Relaxed structures from a DFT study of gaseous TaCl2I; name: dichloroiodotantalum

They can include metastable forms and fragments. An ion may have rearranged or come apart. Learned potentials proposed many of the starting structures.

The neutral form of TaCl2I (2 Cl, 1 I and 1 Ta atoms, triplet), relaxed in ωB97X-D3(BJ):
4
pbc="F F F"
Ta -0.165 0.07 -0.027
Cl -0.414 1.18 -1.994
Cl -1.632 -0.295 1.669
I 2.211 -0.956 0.352

The cation of TaCl2I (2 Cl, 1 I and 1 Ta atoms, charge +1, doublet), relaxed in ωB97X-D3(BJ):
4
pbc="F F F"
Ta -0.086 0.026 -0.02
Cl -0.446 1.15 -1.885
Cl -1.652 -0.19 1.521
I 2.184 -0.986 0.384

The anion of TaCl2I (2 Cl, 1 I and 1 Ta atoms, charge -1, quartet), relaxed in ωB97X-D3(BJ):
4
pbc="F F F"
Ta -0.05 0.012 -0.011
Cl -0.6 1.219 -1.983
Cl -1.766 -0.196 1.622
I 2.416 -1.036 0.372
